Relaxed structures from a DFT study of O on As's site in GaAlAs2 (P-4m2)

They can include metastable forms and reference structures, such as a clean host or a free molecule. Learned potentials proposed many of the starting structures, and made any amorphous part.

A periodic cell (Al12As23Ga12O, charge +1), relaxed in r2SCAN:
48
Lattice="-4.0142 -8.0284 -5.6691 4.0142 -8.0284 5.6691 -8.0284 4.0142 5.6691" pbc="T T T"
O -4.016 -6.004 -3.592
Al -5.631 -6.011 -2.88
Al -2.394 -6.016 -2.899
As -5.985 -8.002 -1.455
As -2.054 -8.013 -1.461
As -2.049 -4.026 -1.457
As -2.038 -12.045 -1.441
As -5.987 -4.032 -1.427
Ga -4.017 -8.047 0.01
Ga -7.997 -4.006 0.01
Ga -4.014 -3.984 0.02
Ga -4.015 -12.058 0.05
As -3.993 -10.037 1.439
As -8.031 -6.029 1.395
As -4.003 -6.022 1.417
As -0.005 -6.027 1.416
As -0.041 -2.068 1.446
As 0.01 -9.984 1.456
As -8.232 -2.022 1.454
As -4.078 -2.001 1.451
Al -6.032 -10.037 2.796
Al -10.027 -5.998 2.812
Al -6.02 -6.006 2.805
Al -2.013 -6.023 2.845
Al -6.141 -2.015 2.82
Al -2.009 -10.041 2.883
Al -2.065 -2.002 2.866
As -5.974 -12.041 4.213
As -5.976 -8.04 4.228
As 1.975 -8.018 4.228
As -6.032 -4.018 4.234
As -6.025 -0.006 4.219
As -2.003 -8.023 4.271
As -1.987 -4.021 4.255
Ga -8.016 3.656 5.433
Ga -8.017 -7.692 5.454
Ga -8.058 -3.977 5.611
Ga -8.05 -0.046 5.611
Ga -3.998 0.018 5.613
Ga -3.997 -8.049 5.716
Ga -0.009 -8.021 5.717
Ga -4.007 -4.019 5.65
As -4.002 -1.995 7.044
As -3.939 -6.013 7.087
As 0.22 -6.026 7.13
Al -5.958 -6.04 8.487
Al -1.882 -6.044 8.468
Al -5.991 -2 8.456

A periodic cell (Al12As23Ga12O, charge -1), relaxed in r2SCAN:
48
Lattice="-4.0142 -8.0284 -5.6691 4.0142 -8.0284 5.6691 -8.0284 4.0142 5.6691" pbc="T T T"
O -4.023 -5.979 -3.2
Al -2.058 -10.003 -2.883
Al -5.688 -5.999 -2.709
Al -2.345 -6 -2.717
As -2.008 -12.064 -1.53
As -2.01 -8.057 -1.416
As -6.024 -8.03 -1.384
As -6.04 -3.984 -1.359
As -2.028 -3.955 -1.399
Ga -3.942 -12.083 -0.029
Ga -4.001 -8.053 0.012
Ga -8.085 -3.974 0.004
Ga -4.028 -3.957 0.038
Ga -0.018 -3.87 -0.014
As 0.043 -10.328 1.33
As -0.035 -6.022 1.319
As -0.032 -1.728 1.342
As -3.926 -10.066 1.386
As -8.058 -6.01 1.394
As -4.019 -6.019 1.418
As -8.268 -1.993 1.47
As -4.076 -1.972 1.472
Al -5.943 -10.05 2.744
Al 1.941 -6.038 2.745
Al -1.914 -10.077 2.819
Al -6.046 -6.035 2.808
Al -1.994 -6.027 2.813
Al -6.162 -1.999 2.829
Al -1.998 -1.96 2.827
As -6.011 -12.027 4.17
As -6.008 -8.07 4.17
As -1.972 -8.045 4.228
As 1.986 -8.037 4.152
As -6.037 -4.03 4.218
As -1.957 -4.009 4.212
As -6.04 0.021 4.222
Ga -8.041 -11.496 5.524
Ga -8.029 -8.654 5.544
Ga -4.023 -8.066 5.627
Ga -3.99 -4.008 5.612
Ga 0.041 -8.012 5.669
Ga -8.033 -4.154 5.661
Ga -4.036 -0.004 5.659
As -3.93 -6.031 7.03
As 0.238 -6.022 7.131
As -4.011 -2.021 7.063
Al -5.988 -6.055 8.427
Al -1.89 -6.019 8.45

A periodic cell (Al12As23Ga12O, charge -3), relaxed in r2SCAN:
48
Lattice="-4.0142 -8.0284 -5.6691 4.0142 -8.0284 5.6691 -8.0284 4.0142 5.6691" pbc="T T T"
Al -2.525 -5.823 -3.064
O -4.217 -6.24 -2.999
Al -2.046 -10.074 -2.771
Al -5.882 -6.085 -2.637
As -2.034 -7.928 -1.55
As -2.07 -3.977 -1.465
As -1.807 -12.109 -1.35
As -6.058 -3.982 -1.389
As -6.111 -8.116 -1.32
Ga -3.981 -8.052 -0.057
Ga -3.872 -12.107 -0.043
Ga -0.091 -8.026 -0.04
Ga -8.1 -4.011 -0.031
Ga -4.027 -3.983 0.002
Ga -0.072 -3.862 0
As -0.003 -10.096 1.311
As -3.946 -10.069 1.361
As -8.077 -6.041 1.406
As -4.018 -6.027 1.395
As -0.005 -5.956 1.358
As -8.228 -2.028 1.431
As -0.012 -1.815 1.414
As -4.061 -2.003 1.457
Al -5.947 -10.096 2.756
Al -1.937 -10.048 2.789
Al -6.04 -6.06 2.792
Al -1.992 -6.033 2.803
Al 1.961 -6.028 2.848
Al -6.146 -2.032 2.807
Al -1.997 -2.015 2.839
As -6.02 -12.096 4.146
As -5.949 -8.083 4.133
As 2.03 -8.068 4.178
As -1.953 -8.049 4.22
As -6.056 -4.045 4.215
As -1.957 -4.047 4.241
As -6.077 -0.016 4.223
Ga -3.985 -8.096 5.6
Ga 0.078 -8.054 5.632
Ga -4.011 -4.061 5.634
Ga -8.01 -11.415 5.666
Ga -4.101 -0.07 5.715
Ga -7.483 -8.551 6.08
As -3.981 -6.084 7.043
As 0.18 -6.078 7.104
As -4.037 -2.086 7.104
Al -1.913 -6.058 8.435
Al -6.065 -6.013 8.431

A periodic cell (Al12As23Ga12O, charge -2, atomic moments summing to 0.6 μB), relaxed in r2SCAN:
48
Lattice="-4.0142 -8.0284 -5.6691 4.0142 -8.0284 5.6691 -8.0284 4.0142 5.6691" pbc="T T T"
O -4.036 -5.961 -3.12
Al -2.083 -10.041 -2.891
Al -5.715 -5.998 -2.7
Al -2.346 -5.995 -2.718
As -1.977 -12.057 -1.523
As -2.006 -8.067 -1.439
As -6.029 -8.049 -1.398
As -6.05 -3.968 -1.368
As -2.01 -3.948 -1.416
Ga -3.919 -12.073 -0.047
Ga -0.014 -8.156 0.001
Ga -3.996 -8.055 -0.007
Ga -8.11 -3.976 -0.025
Ga -4.016 -3.951 0.006
Ga -0.02 -3.921 0.008
As 0.033 -10.255 1.339
As -0.019 -6.044 1.339
As -0.046 -1.837 1.343
As -3.935 -10.062 1.386
As -8.066 -6.006 1.382
As -4.007 -6.005 1.385
As -8.278 -1.991 1.453
As -4.074 -1.971 1.454
Al -1.917 -10.053 2.811
Al -5.949 -10.044 2.755
Al -6.031 -6.027 2.777
Al -1.995 -6.035 2.808
Al 1.956 -6.039 2.77
Al -6.165 -1.994 2.809
Al -1.996 -1.999 2.818
As -6.009 -8.038 4.14
As -6.035 -12.039 4.151
As -1.974 -8.041 4.237
As 2.034 -8.035 4.164
As -6.046 -4.024 4.205
As -1.964 -4.025 4.221
As -6.047 0.023 4.211
Ga -7.999 -8.635 5.644
Ga -4.042 -8.056 5.608
Ga 0.077 -8.008 5.64
Ga -3.999 -4.014 5.615
Ga -8.016 -11.503 5.682
Ga -4.041 -0.009 5.651
As -3.949 -6.034 7.03
As 0.243 -6.022 7.113
As -4.012 -2.022 7.061
Al -6.007 -6.019 8.433
Al -1.886 -6.007 8.433

A periodic cell (Al12As23Ga12O, charge +1), relaxed in r2SCAN:
48
Lattice="-4.0142 -8.0284 -5.6691 4.0142 -8.0284 5.6691 -8.0284 4.0142 5.6691" pbc="T T T"
O -3.998 -5.893 -3.66
Al -5.611 -5.951 -2.928
Al -2.378 -5.96 -2.945
As -2.015 -12.021 -1.471
As -5.958 -7.955 -1.503
As -2.045 -7.972 -1.507
As -5.976 -3.989 -1.456
As -2.032 -3.988 -1.485
Ga -7.984 -7.976 -0.091
Ga -4 -12.024 0.003
Ga -4.001 -8.021 -0.024
Ga -7.985 -3.973 -0.021
Ga -4.001 -3.96 -0.011
As -3.977 -10.01 1.404
As 0.022 -9.956 1.423
As -8.016 -5.997 1.362
As -3.994 -5.999 1.388
As 0.009 -6.004 1.378
As -8.214 -1.981 1.413
As -4.059 -1.973 1.415
As -0.022 -2.04 1.41
Al -6.016 -10.007 2.76
Al -10.008 -5.97 2.782
Al -6.013 -5.987 2.78
Al -1.997 -5.99 2.809
Al -6.124 -1.979 2.783
Al -2.047 -1.964 2.83
Al -1.992 -10 2.85
As -5.951 -12.018 4.168
As -5.968 -8.023 4.21
As -1.976 -7.986 4.241
As 1.996 -7.987 4.191
As -6.021 -3.988 4.19
As -1.976 -3.985 4.217
As -6.002 0.028 4.186
Ga -7.992 3.665 5.378
Ga -8.004 -7.72 5.475
Ga -8.046 -3.955 5.569
Ga -4 -3.99 5.609
Ga -8.03 -0.02 5.578
Ga -3.975 -8.012 5.674
Ga 0.017 -7.99 5.687
As -3.924 -5.979 7.05
As -3.984 -1.967 7.004
As 0.239 -5.987 7.09
Al -1.863 -6.018 8.424
Al -5.974 -1.969 8.417
Al -5.946 -6.004 8.451

A periodic cell (Al12As23Ga12O, atomic moments summing to 0.5 μB), relaxed in r2SCAN:
48
Lattice="-4.0142 -8.0284 -5.6691 4.0142 -8.0284 5.6691 -8.0284 4.0142 5.6691" pbc="T T T"
Al -5.667 -5.904 -2.96
Al -2.412 -5.944 -2.996
Al -2.023 -10.098 -2.825
As -5.961 -7.957 -1.533
As -2.104 -8.001 -1.54
As -1.99 -12.117 -1.357
As -6.011 -4.016 -1.414
As -2.064 -4.04 -1.447
Ga -0.071 -8.049 -0.079
Ga -4.03 -8.058 -0.013
Ga -8.057 -4.046 -0.023
Ga -4.034 -4.02 0.037
Ga -0.027 -12.174 0.204
As -0.018 -10.056 1.437
As -4.014 -10.049 1.421
As -8.056 -6.061 1.4
As -4.059 -6.066 1.445
As -0.023 -6.079 1.409
As -0.029 -2.107 1.415
As -8.233 -2.046 1.423
As -4.075 -2.012 1.434
O -0.024 -13.637 1.868
Al -6.033 -10.079 2.822
Al -2.034 -6.031 2.834
Al -6.145 -2.049 2.801
Al -2.038 -2.011 2.832
Al -2.016 -10.03 2.868
Al -6.083 -6.096 2.866
As -6.018 -12.106 4.192
As 2.03 -8.062 4.235
As -6.059 -4.053 4.222
As -2.023 -4.02 4.247
As -6.041 -0.046 4.203
As -6.085 -8.126 4.322
As -2.014 -8.023 4.266
Ga -8.056 -0.077 5.625
Ga -3.992 0.008 5.579
Ga -4.029 -8.072 5.677
Ga 0.024 -8.039 5.663
Ga -0.02 -4.052 5.688
Ga -4.039 -4.035 5.659
Ga -7.991 3.945 5.678
As -4.01 -2.001 7.041
As -3.978 -6.048 7.074
As 0.178 -6.046 7.103
Al -1.92 -6.074 8.459
Al -5.998 -6.041 8.494
Al -6.016 -2.04 8.484

A periodic cell (Al12As23Ga12O, atomic moments summing to 0.5 μB), relaxed in r2SCAN:
48
Lattice="-4.0142 -8.0284 -5.6691 4.0142 -8.0284 5.6691 -8.0284 4.0142 5.6691" pbc="T T T"
O -4.018 -5.953 -3.529
Al -2.376 -6.002 -2.858
Al -5.654 -5.998 -2.84
As -2.028 -12.05 -1.469
As -2.045 -8.018 -1.452
As -5.988 -8.008 -1.438
As -6.003 -4.011 -1.416
As -2.04 -4.007 -1.441
Ga -3.989 -12.064 0.015
Ga -4.009 -8.055 0.013
Ga -8.029 -4.003 -0.008
Ga -4.018 -3.973 0.018
As -3.984 -10.051 1.429
As 0.019 -10.071 1.402
As -8.037 -6.024 1.392
As -4.013 -6.018 1.408
As -0.015 -6.024 1.387
As -8.227 -2.016 1.447
As -0.02 -1.989 1.402
As -4.06 -1.994 1.453
Al -6.008 -10.038 2.802
Al -10.039 -6.003 2.812
Al -6.031 -6.018 2.809
Al -2.012 -6.023 2.831
Al -6.133 -2.01 2.816
Al -2.024 -1.993 2.848
Al -1.975 -10.039 2.852
As -5.986 -12.053 4.193
As -6 -8.038 4.215
As 1.983 -8.025 4.199
As -6.028 -4.02 4.224
As -1.989 -4.018 4.242
As -6.027 0.003 4.213
As -1.99 -8.025 4.258
Ga -8.031 -8.043 5.607
Ga -8.045 -4.021 5.624
Ga -4.004 -4.021 5.65
Ga -8.044 0.004 5.621
Ga -4.008 0.003 5.629
Ga -4.015 -8.059 5.673
Ga 0.02 -8.021 5.69
As -3.96 -6.033 7.072
As 0.212 -6.026 7.116
As -4.004 -2.005 7.056
Al -5.987 -6.036 8.478
Al -1.9 -6.037 8.454
Al -6.024 -2.005 8.455
Ga -4.007 -4.07 11.221

A periodic cell (Al24As47Ga24O, charge +1), relaxed in r2SCAN:
96
Lattice="8.0284 0 -11.3381 4.0142 12.0426 -5.6691 8.0284 4.0142 11.3381" pbc="T T T"
As 10.055 8.03 -12.763
As 10.078 12.069 -12.778
As 14.014 12.076 -12.769
Ga 12.052 8.037 -11.315
Ga 12.046 12.023 -11.312
As 12.075 6.027 -9.9
As 8.042 6.067 -9.875
As 12.046 10.032 -9.885
As 8.052 10.063 -9.93
As 16.044 14.051 -9.921
O 8.033 2.022 -9.247
Al 6.417 2.012 -8.546
Al 9.647 2.014 -8.544
Al 10.079 6.014 -8.475
Al 10.038 10.038 -8.484
Al 14.058 10.039 -8.49
As 6.067 3.998 -7.107
As 10.008 3.994 -7.102
As 6.044 8.032 -7.087
As 10.039 8.03 -7.08
As 14.062 8.025 -7.092
As 6.071 12.048 -7.106
As 14.038 12.05 -7.083
As 10.02 12.053 -7.08
Ga 4.039 0.029 -5.701
Ga 4.044 3.995 -5.698
Ga 12.029 4.001 -5.689
Ga 12.055 8.024 -5.667
Ga 16.048 12.048 -5.678
Ga 12.031 12.056 -5.663
Ga 8.037 4.047 -5.644
Ga 8.045 8.026 -5.646
Ga 8.046 12.065 -5.615
As 4.045 6.004 -4.26
As 12.036 6.01 -4.251
As 12.039 10.036 -4.252
As 16.068 10.035 -4.263
As 4.027 2.01 -4.241
As 8.04 2.015 -4.241
As 8.036 6.033 -4.211
As 4.021 9.993 -4.204
As 8.037 10.036 -4.233
As 16.035 14.039 -4.237
As 11.974 14.054 -4.234
Al 14.071 6.016 -2.884
Al 14.053 10.056 -2.865
Al 6.038 2.015 -2.825
Al 10.037 2.019 -2.817
Al 6.027 6.027 -2.808
Al 10.048 6.026 -2.809
Al 10.046 10.03 -2.818
Al 6.052 10.051 -2.798
Al 14.009 14.051 -2.841
Al 18.035 14.066 -2.817
As 2.056 4.009 -1.443
As 6.013 4.014 -1.401
As 10.053 4.022 -1.393
As 14.019 4.021 -1.44
As 6.023 8.036 -1.401
As 10.059 8.028 -1.395
As 14.022 8.018 -1.443
As 10.016 12.048 -1.429
As 14.049 12.042 -1.427
Ga 16.066 8.379 -0.229
Ga 8.031 4.016 0.012
Ga 8.042 8.027 0.014
Ga 12.048 8.014 0.048
Ga 12.031 12.04 -0.018
Ga 8.007 12.053 -0.019
Ga 16.064 12.082 -0.024
Ga 4.03 4.001 0.053
Ga 12.043 4.026 0.052
As 8.111 6.022 1.432
As 8.018 10.048 1.413
As 12.046 10.046 1.42
As 12.052 14.05 1.402
As 3.802 2.01 1.476
As 12.265 6.022 1.467
Al 5.907 2.006 2.821
Al 6.078 6.022 2.831
Al 10.163 6.024 2.821
Al 10.03 10.045 2.819
Al 10.035 14.03 2.799
Al 14.063 14.029 2.802
Al 14.034 10.028 2.854
As 6.008 4.01 4.231
As 10.055 4.018 4.231
As 10.067 8.035 4.226
As 10.033 12.047 4.242
Ga 12.05 15.705 5.439
Ga 8.03 4.005 5.629
Ga 8.051 8.034 5.638
Ga 12.047 12.009 5.644
As 8.035 6.017 7.049
Al 10.021 6.019 8.462
Al 10.052 10.059 8.469

A periodic cell (Al24As47Ga24O, charge -1), relaxed in r2SCAN:
96
Lattice="8.0284 0 -11.3381 4.0142 12.0426 -5.6691 8.0284 4.0142 11.3381" pbc="T T T"
Al 10.089 10.056 -14.202
As 10.05 8.033 -12.769
As 10.058 12.011 -12.73
As 14.052 12.03 -12.705
Ga 8.049 7.867 -11.323
Ga 12.044 8.02 -11.324
Ga 8.05 11.992 -11.341
Ga 12.048 12.013 -11.291
As 8.046 5.725 -10.008
As 12.052 6.003 -9.914
As 8.03 9.953 -9.933
As 12.043 10.014 -9.871
As 16.077 14.049 -9.906
O 8.03 2.025 -8.877
Al 6.09 6.002 -8.533
Al 10.001 5.981 -8.538
Al 6.028 10.025 -8.513
Al 10.012 10.032 -8.491
Al 14.065 10.031 -8.485
Al 6.367 2.01 -8.381
Al 9.698 2.007 -8.384
As 6.044 4.049 -7.059
As 10.032 4.03 -7.056
As 6.035 8.024 -7.1
As 10.011 8.006 -7.119
As 14.06 8.014 -7.092
As 14.057 12.048 -7.079
As 6.047 12.054 -7.136
As 10.011 12.052 -7.077
Ga 12.042 4.002 -5.677
Ga 4.044 4.062 -5.661
Ga 8.027 8.039 -5.662
Ga 12.024 8.02 -5.702
Ga 12.03 12.043 -5.671
Ga 16.077 12.056 -5.668
Ga 8.036 4.061 -5.628
Ga 4.035 8.184 -5.647
Ga 7.994 12.074 -5.646
As 4.057 2.003 -4.296
As 12.009 6.017 -4.286
As 4.023 6.102 -4.252
As 12.042 10.02 -4.259
As 16.073 10.031 -4.263
As 4.028 10.325 -4.334
As 8.053 2.018 -4.229
As 8.017 6.052 -4.199
As 8.016 10.043 -4.238
As 11.984 14.043 -4.234
As 16.062 14.057 -4.238
Al 2.074 2.001 -2.891
Al 14.005 6.024 -2.896
Al 14.065 10.014 -2.85
Al 6.035 2.01 -2.835
Al 10.059 2.02 -2.815
Al 2.017 6.024 -2.836
Al 6.001 6.033 -2.8
Al 10.038 6.03 -2.818
Al 10.036 10.023 -2.835
Al 5.979 10.079 -2.848
Al 14.034 14.04 -2.84
As 2.028 3.989 -1.468
As 14.052 4.043 -1.466
As 14.058 7.998 -1.458
As 6.014 4.005 -1.399
As 10.061 4.029 -1.393
As 10.062 8.026 -1.394
As 6.016 8.059 -1.417
As 10.032 12.039 -1.43
As 14.074 12.02 -1.435
Ga 16.071 4.605 -0.114
Ga 16.077 7.39 -0.104
Ga 3.984 3.978 0.011
Ga 8.037 4.013 0.01
Ga 12.094 4.037 0.014
Ga 8.04 8.036 0.004
Ga 12.095 8 0.014
Ga 8.043 12.039 0.015
Ga 12.058 12.031 -0.023
As 8.109 6.024 1.433
As 8.052 10.037 1.445
As 12.078 10.031 1.416
As 12.058 14.043 1.395
As 3.788 2.008 1.489
As 12.287 6.018 1.479
Al 5.903 2 2.816
Al 6.056 6.017 2.815
Al 10.18 6.021 2.816
Al 10.078 10.041 2.841
Al 10.066 14.058 2.831
As 6.015 4.009 4.228
As 10.062 4.013 4.234
As 10.075 8.025 4.243
As 10.061 12.059 4.252
Ga 8.036 4.012 5.64
Ga 8.052 8.014 5.656
As 8.041 6.011 7.076

A periodic cell (Al24As47Ga24O, atomic moments summing to 0.5 μB), relaxed in r2SCAN:
96
Lattice="8.0284 0 -11.3381 4.0142 12.0426 -5.6691 8.0284 4.0142 11.3381" pbc="T T T"
Al 10.029 10.046 -14.162
As 10.044 8.029 -12.755
As 10.067 12.052 -12.761
As 14.013 12.06 -12.753
Ga 12.042 8.025 -11.31
Ga 12.04 12.02 -11.299
As 8.034 5.976 -9.909
As 12.058 6.015 -9.894
As 8.036 10.027 -9.929
As 12.034 10.024 -9.875
As 16.048 14.048 -9.911
O 8.026 2.034 -9.151
Al 6.39 2.014 -8.5
Al 9.66 2.013 -8.501
Al 6.026 6.015 -8.487
Al 10.042 6.009 -8.484
Al 10.018 10.04 -8.48
Al 14.051 10.032 -8.484
As 6.05 4.011 -7.085
As 10.008 4.003 -7.084
As 6.03 8.034 -7.085
As 10.021 8.027 -7.082
As 14.054 8.023 -7.078
As 6.05 12.041 -7.105
As 14.04 12.046 -7.078
As 10.014 12.054 -7.067
Ga 4.035 0.003 -5.686
Ga 4.035 4.013 -5.678
Ga 12.024 4.001 -5.679
Ga 12.034 8.023 -5.667
Ga 12.027 12.048 -5.657
Ga 16.049 12.049 -5.663
Ga 8.029 4.049 -5.634
Ga 8.025 8.028 -5.644
Ga 8.016 12.065 -5.626
As 4.024 2.006 -4.252
As 12.025 6.011 -4.253
As 16.062 10.033 -4.251
As 8.032 2.016 -4.229
As 4.019 6.025 -4.245
As 8.023 6.035 -4.199
As 8.021 10.037 -4.227
As 12.033 10.031 -4.242
As 4.015 10.072 -4.243
As 11.967 14.05 -4.227
As 16.038 14.049 -4.23
Al 14.042 6.016 -2.861
Al 6.024 2.012 -2.821
Al 10.037 2.017 -2.813
Al 6.006 6.024 -2.802
Al 10.039 6.026 -2.807
Al 6.016 10.048 -2.808
Al 10.033 10.027 -2.816
Al 14.052 10.036 -2.844
Al 18.064 10.043 -2.838
Al 14.009 14.047 -2.836
As 2.036 4.001 -1.437
As 6.013 4.009 -1.392
As 10.048 4.022 -1.389
As 14.03 4.02 -1.436
As 6.015 8.035 -1.398
As 10.05 8.026 -1.388
As 14.033 8.014 -1.435
As 10.014 12.044 -1.421
As 14.045 12.036 -1.424
Ga 16.064 8.03 -0.067
Ga 4.009 3.992 0.04
Ga 8.031 4.015 0.02
Ga 12.058 4.034 0.038
Ga 8.033 8.029 0.02
Ga 12.061 8.009 0.036
Ga 12.031 12.039 -0.007
Ga 16.057 12.018 -0.006
Ga 8.004 12.051 -0.008
As 8.099 6.023 1.443
As 8.022 10.047 1.428
As 12.05 10.04 1.426
As 12.041 14.052 1.409
As 3.796 2.008 1.482
As 12.259 6.022 1.477
Al 5.897 2.005 2.829
Al 6.06 6.024 2.837
Al 10.159 6.024 2.825
Al 10.038 10.043 2.833
Al 10.037 14.043 2.825
Al 14.05 14.039 2.818
As 6.004 4.012 4.24
As 10.051 4.017 4.238
As 10.056 8.031 4.24
As 10.031 12.048 4.252
Ga 8.028 4.011 5.643
Ga 12.047 16.042 5.594
Ga 8.044 8.022 5.663
Ga 12.041 12.058 5.667
As 8.029 6.012 7.078
Al 10.04 6.013 8.481

A periodic cell (Al24As47Ga24O, charge +1), relaxed in r2SCAN:
96
Lattice="8.0284 0 -11.3381 4.0142 12.0426 -5.6691 8.0284 4.0142 11.3381" pbc="T T T"
As 10.055 8.024 -12.755
As 10.09 12.08 -12.785
As 14.011 12.074 -12.786
Ga 12.058 8.04 -11.322
Ga 12.053 12.019 -11.316
As 12.075 6.031 -9.909
As 8.047 6.069 -9.871
As 12.039 10.034 -9.883
As 8.051 10.056 -9.935
As 16.05 14.055 -9.925
O 8.042 2.082 -9.278
Al 6.427 2.026 -8.559
Al 9.654 2.024 -8.554
Al 6.009 6.01 -8.479
Al 10.084 6.013 -8.475
Al 10.035 10.031 -8.481
Al 14.057 10.036 -8.497
As 6.069 3.991 -7.103
As 10.008 3.996 -7.102
As 6.042 8.03 -7.086
As 10.039 8.024 -7.074
As 14.065 8.028 -7.092
As 6.068 12.043 -7.113
As 10.025 12.048 -7.073
As 14.046 12.046 -7.085
Ga 4.046 0.025 -5.711
Ga 4.041 3.997 -5.705
Ga 12.03 4 -5.694
Ga 12.059 8.024 -5.669
Ga 16.051 12.045 -5.674
Ga 12.041 12.051 -5.661
Ga 8.04 4.047 -5.642
Ga 8.042 8.025 -5.646
Ga 8.044 12.055 -5.619
As 4.032 2.012 -4.253
As 4.035 5.997 -4.253
As 12.038 6.011 -4.255
As 16.069 10.031 -4.26
As 8.032 2.014 -4.242
As 8.037 6.037 -4.208
As 4.013 9.992 -4.204
As 8.038 10.035 -4.229
As 12.046 10.033 -4.245
As 16.04 14.045 -4.239
As 11.973 14.051 -4.229
Al 14.072 6.014 -2.886
Al 14.059 10.046 -2.857
Al 6.035 2.009 -2.823
Al 10.039 2.009 -2.829
Al 6.026 6.019 -2.811
Al 10.051 6.017 -2.812
Al 6.048 10.041 -2.804
Al 10.048 10.026 -2.817
Al 14.012 14.053 -2.843
Al 18.031 14.063 -2.81
As 2.045 3.992 -1.431
As 6.02 4.011 -1.397
As 10.049 4.01 -1.399
As 14.012 4.017 -1.443
As 6.03 8.028 -1.406
As 10.059 8.022 -1.401
As 14.024 8.007 -1.431
As 10.021 12.044 -1.427
As 14.041 12.04 -1.431
Ga 16.063 8.341 -0.185
Ga 4.031 3.997 0.047
Ga 8.036 4.013 0.017
Ga 8.044 8.027 0.012
Ga 12.044 8.012 0.048
Ga 12.031 12.041 -0.012
Ga 8.005 12.061 -0.03
Ga 16.057 12.073 -0.033
Ga 12.036 4.032 0.051
As 8.103 6.025 1.432
As 12.052 10.047 1.423
As 8.02 10.057 1.409
As 12.049 14.055 1.402
As 3.807 2.009 1.465
As 12.271 6.026 1.47
Al 5.903 2.004 2.827
Al 6.072 6.02 2.833
Al 10.162 6.023 2.812
Al 10.033 10.037 2.816
Al 10.036 14.023 2.796
Al 14.061 14.023 2.797
As 6.014 4.01 4.236
As 10.058 4.022 4.229
As 10.06 8.028 4.227
As 10.034 12.041 4.242
Ga 12.046 15.686 5.423
Ga 8.038 4.005 5.629
Ga 8.05 8.028 5.642
Ga 12.046 12.002 5.647
As 8.037 6.016 7.052
Al 10.027 6.013 8.455
Al 10.043 10.048 8.481

A periodic cell (Al12As23Ga12O, charge +1), relaxed in r2SCAN:
48
Lattice="-4.0142 -8.0284 -5.6691 4.0142 -8.0284 5.6691 -8.0284 4.0142 5.6691" pbc="T T T"
Al -5.626 -5.879 -2.962
Al -2.389 -5.905 -2.98
As -2.078 -7.955 -1.523
As -5.932 -7.919 -1.519
As -5.985 -3.985 -1.421
As -2.053 -4.005 -1.441
As -1.955 -12.07 -1.349
Ga -7.978 -7.985 -0.081
Ga -4.005 -12.029 0.018
Ga -4.005 -8.031 0.002
Ga -7.998 -4.013 0.017
Ga -4.023 -3.99 0.049
Ga 0.011 -12.101 0.196
As -3.987 -10.017 1.438
As 0.003 -10.005 1.446
As -8.019 -6.032 1.408
As -4.024 -6.036 1.448
As 0.006 -6.042 1.419
As -8.21 -2.006 1.437
As -4.063 -1.982 1.447
As -0.006 -2.095 1.459
O 0.01 -13.665 1.852
Al -6.02 -10.022 2.814
Al -2.006 -5.988 2.841
Al -6.127 -2.025 2.819
Al -1.993 -9.989 2.883
Al -6.046 -6.061 2.873
Al -9.991 -6.029 2.864
Al -2.045 -1.962 2.853
As -5.95 -12.064 4.19
As 2.005 -8.004 4.227
As -6.031 -4.027 4.235
As -1.989 -3.979 4.249
As -6.011 -0.015 4.213
As -6.051 -8.093 4.337
As -1.986 -7.979 4.273
Ga -7.984 3.571 5.385
Ga -8.069 -3.99 5.592
Ga -8.034 -0.067 5.615
Ga -3.992 -8.038 5.691
Ga 0.014 -8.005 5.706
Ga -4.007 -4.01 5.655
As -3.98 -1.974 7.034
As -3.946 -6.012 7.085
As 0.215 -5.995 7.104
Al -1.879 -6.059 8.451
Al -5.977 -6.015 8.486
Al -5.971 -1.967 8.468

A periodic cell (Al12As23Ga12O, charge +1), relaxed in r2SCAN:
48
Lattice="-4.0142 -8.0284 -5.6691 4.0142 -8.0284 5.6691 -8.0284 4.0142 5.6691" pbc="T T T"
O -4.027 -5.751 -3.727
Al -2.411 -5.934 -2.953
Al -5.634 -5.913 -2.937
As -2.084 -7.962 -1.501
As -5.963 -7.938 -1.504
As -2.023 -12.049 -1.403
As -6.007 -3.994 -1.423
As -2.065 -4 -1.45
Ga -7.995 -7.987 -0.077
Ga -4.033 -12.034 0.029
Ga -0.015 -11.918 0.002
Ga -4.026 -8.028 0.004
Ga -8.018 -4.002 0.012
Ga -4.036 -3.971 0.03
As -4.006 -10.017 1.434
As -8.041 -6.023 1.398
As -4.029 -6.016 1.428
As -0.016 -6.025 1.413
As -8.238 -2.001 1.437
As -4.09 -1.977 1.444
As -0.015 -9.981 1.451
As -0.035 -2.074 1.45
Al -6.041 -10.02 2.801
Al -10.022 -5.998 2.837
Al -6.051 -6.028 2.836
Al -2.026 -5.991 2.84
Al -6.153 -2.007 2.815
Al -2.02 -10 2.884
Al -2.072 -1.965 2.851
As -5.978 -12.046 4.193
As 1.976 -8.004 4.222
As -6.051 -4.014 4.225
As -2.007 -3.982 4.245
As -6.026 0.001 4.214
As -6.034 -8.06 4.284
As -2.009 -7.986 4.27
Ga -8.015 3.612 5.397
Ga -8.079 -3.973 5.595
Ga -4.027 -4 5.644
Ga -8.054 -0.048 5.607
Ga -4.01 -8.03 5.697
Ga -0.011 -8 5.706
As -4.006 -1.974 7.034
As -3.958 -5.999 7.079
As 0.204 -5.998 7.112
Al -5.985 -6.016 8.481
Al -1.894 -6.043 8.451
Al -5.997 -1.977 8.457
